Relaxed crystal structures

BaGaBi2 (C2/c), relaxed in r2SCAN:
{"group": "C2/c", "cell": {"a": 6.849, "b": 13.139, "c": 6.794, "beta": 118.82}, "sites": [["Ba", "4e", 0, 0.136, 0.25], ["Ga", "4e", 0, 0.7261, 0.25], ["Bi", "8f", 0.1906, 0.3891, 0.1439]]}

BaGaBi2 (Cmcm), relaxed in r2SCAN:
{"group": "Cmcm", "cell": {"a": 4.501, "b": 26.618, "c": 4.662}, "sites": [["Ba", "4c", 0, 0.8645, 0.25], ["Ga", "4c", 0, 0.0207, 0.25], ["Bi", "4c", 0, 0.5814, 0.25], ["Bi", "4c", 0, 0.2431, 0.25]]}

GaSn2Bi (I-42d), relaxed in PBEsol:
{"group": "I-42d", "cell": {"a": 6.424, "c": 12.954}, "sites": [["Ga", "4a", 0, 0, 0], ["Sn", "8d", 0.2099, 0.25, 0.125], ["Bi", "4b", 0, 0, 0.5]]}

Y5Ga2Bi2 (Cmce), relaxed in r2SCAN:
{"group": "Cmce", "cell": {"a": 15.507, "b": 8.006, "c": 8.014}, "sites": [["Y", "4a", 0, 0, 0], ["Y", "16g", 0.1262, 0.1682, 0.3324], ["Ga", "8f", 0, 0.1258, 0.6246], ["Bi", "8d", 0.2066, 0, 0]]}

Sm5Ga2Bi (I4/mcm), relaxed in r2SCAN:
{"group": "I4/mcm", "cell": {"a": 8.333, "c": 13.148}, "sites": [["Sm", "4c", 0, 0, 0], ["Sm", "16l", 0.1536, 0.6536, 0.1409], ["Ga", "8h", 0.3517, 0.8517, 0], ["Bi", "4a", 0, 0, 0.25]]}

Sm5TlGa2 (I4/mcm), no spin, relaxed in r2SCAN:
{"group": "I4/mcm", "cell": {"a": 8.364, "c": 12.843}, "sites": [["Sm", "4c", 0, 0, 0], ["Sm", "16l", 0.1531, 0.6531, 0.1441], ["Ga", "8h", 0.3505, 0.8505, 0], ["Tl", "4a", 0, 0, 0.25]]}
